Relaxed surfaces of Pd4CuGa (C2/m)

Miller indices refer to the conventional cell with roughly a = 10.6 Å, b = 2.9 Å, c = 5.7 Å, beta = 105.7°. A slab's termination, or an adsorbate's site, needn't be the most stable one. Unless it was free, the lattice is the bulk crystal's, which may come from another functional.

A (310) slab (4 Cu, 4 Ga and 16 Pd atoms), relaxed in r2SCAN:
24
Lattice="5.7431 0 0 1.4355 6.6931 0 0 0 21.0635" pbc="T T F"
Ga 4.33 4.758 7.145
Pd 2.88 2.693 7.217
Cu 1.429 4.822 7.229
Pd 1.476 0.24 7.3
Pd 4.273 0.25 7.302
Pd 5.744 2.661 7.253
Pd 2.892 4.571 9.333
Pd 5.726 4.566 9.344
Ga 2.875 0.01 9.391
Cu 5.742 0.019 9.387
Pd 1.451 2.147 9.548
Pd 4.292 2.141 9.564
Pd 2.886 6.435 11.5
Pd 5.727 6.429 11.516
Ga 2.868 1.873 11.673
Cu 5.744 1.864 11.676
Pd 1.452 4.01 11.719
Pd 4.286 4.005 11.73
Pd 1.47 1.633 13.762
Pd 4.267 1.643 13.764
Cu 5.75 3.754 13.835
Pd 1.434 5.915 13.811
Pd 4.299 5.883 13.846
Ga 2.849 3.818 13.919

A (310) slab with H added as an adsorbate (4 Cu, 4 Ga, 1 H and 16 Pd atoms), relaxed in r2SCAN with the first 12 atoms held:
25
Lattice="5.7431 0 0 1.4355 6.6931 0 0 0 21.0635" pbc="T T F"
Ga 4.33 4.758 5.895
Pd 1.476 0.24 6.05
Pd 2.88 2.693 5.967
Pd 5.744 2.661 6.003
Cu 1.429 4.822 5.979
Pd 4.273 0.25 6.052
Ga 2.875 0.01 8.141
Cu 5.742 0.019 8.137
Pd 2.892 4.571 8.083
Pd 5.726 4.566 8.094
Pd 1.451 2.147 8.298
Pd 4.292 2.141 8.314
Pd 2.884 6.437 10.244
Pd 5.726 6.44 10.263
Ga 2.864 1.881 10.416
Cu 5.75 1.871 10.416
Pd 1.452 4.024 10.472
Pd 4.284 3.998 10.5
Pd 1.475 1.717 12.501
Pd 4.293 1.736 12.527
Cu 5.764 3.84 12.601
Pd 1.459 5.99 12.581
Pd 4.294 5.963 12.614
Ga 2.846 3.872 12.668
H 4.314 0.057 13.334

A (310) slab with H added as an adsorbate (4 Cu, 4 Ga, 1 H and 16 Pd atoms), relaxed in r2SCAN with the first 12 atoms held:
25
Lattice="5.7431 0 0 1.4355 6.6931 0 0 0 21.0635" pbc="T T F"
Ga 4.33 4.758 5.895
Pd 1.476 0.24 6.05
Pd 2.88 2.693 5.967
Pd 5.744 2.661 6.003
Cu 1.429 4.822 5.979
Pd 4.273 0.25 6.052
Ga 2.875 0.01 8.141
Cu 5.742 0.019 8.137
Pd 2.892 4.571 8.083
Pd 5.726 4.566 8.094
Pd 1.451 2.147 8.298
Pd 4.292 2.141 8.314
Pd 5.728 6.449 10.267
Pd 2.886 6.455 10.252
Ga 2.871 1.888 10.41
Cu 5.746 1.889 10.433
Pd 1.456 4.029 10.472
Pd 4.289 4.021 10.473
Pd 1.485 1.663 12.545
Pd 4.258 1.67 12.556
Cu 5.747 3.771 12.582
Pd 1.417 5.915 12.581
Pd 4.295 5.89 12.59
Ga 2.862 3.849 12.671
H 5.748 0.879 13.278

A (310) slab with H added as an adsorbate (4 Cu, 4 Ga, 1 H and 16 Pd atoms), relaxed in r2SCAN with the first 12 atoms held:
25
Lattice="5.7431 0 0 1.4355 6.6931 0 0 0 21.0635" pbc="T T F"
Ga 4.33 4.758 5.895
Pd 1.476 0.24 6.05
Pd 2.88 2.693 5.967
Pd 5.744 2.661 6.003
Cu 1.429 4.822 5.979
Pd 4.273 0.25 6.052
Ga 2.875 0.01 8.141
Cu 5.742 0.019 8.137
Pd 2.892 4.571 8.083
Pd 5.726 4.566 8.094
Pd 1.451 2.147 8.298
Pd 4.292 2.141 8.314
Pd 2.878 6.42 10.259
Pd 5.726 6.419 10.268
Ga 2.864 1.865 10.412
Cu 5.743 1.857 10.418
Pd 1.448 3.999 10.479
Pd 4.284 3.994 10.489
Pd 1.464 1.634 12.496
Pd 4.268 1.653 12.503
Cu 5.751 3.75 12.632
Pd 1.458 5.924 12.587
Pd 4.275 5.894 12.613
Ga 2.848 3.792 12.675
H 5.75 5.396 13.416

A (310) slab with CO added as an adsorbate (1 C, 4 Cu, 4 Ga, 1 O and 16 Pd atoms), relaxed in r2SCAN with the first 12 atoms held:
26
Lattice="5.7431 0 0 1.4355 6.6931 0 0 0 21.0635" pbc="T T F"
Ga 4.33 4.758 5.895
Pd 1.476 0.24 6.05
Pd 2.88 2.693 5.967
Pd 5.744 2.661 6.003
Cu 1.429 4.822 5.979
Pd 4.273 0.25 6.052
Ga 2.875 0.01 8.141
Cu 5.742 0.019 8.137
Pd 2.892 4.571 8.083
Pd 5.726 4.566 8.094
Pd 1.451 2.147 8.298
Pd 4.292 2.141 8.314
Pd 5.721 6.457 10.248
Pd 2.883 6.449 10.263
Ga 2.86 1.897 10.4
Cu 5.743 1.889 10.416
Pd 1.445 4.042 10.485
Pd 4.281 4.01 10.518
Pd 1.488 1.728 12.487
Pd 4.306 1.732 12.564
Cu 5.766 3.824 12.609
Pd 1.436 5.998 12.606
Pd 4.321 5.969 12.637
Ga 2.846 3.874 12.678
C 4.31 0.091 13.91
O 4.324 0.098 15.08
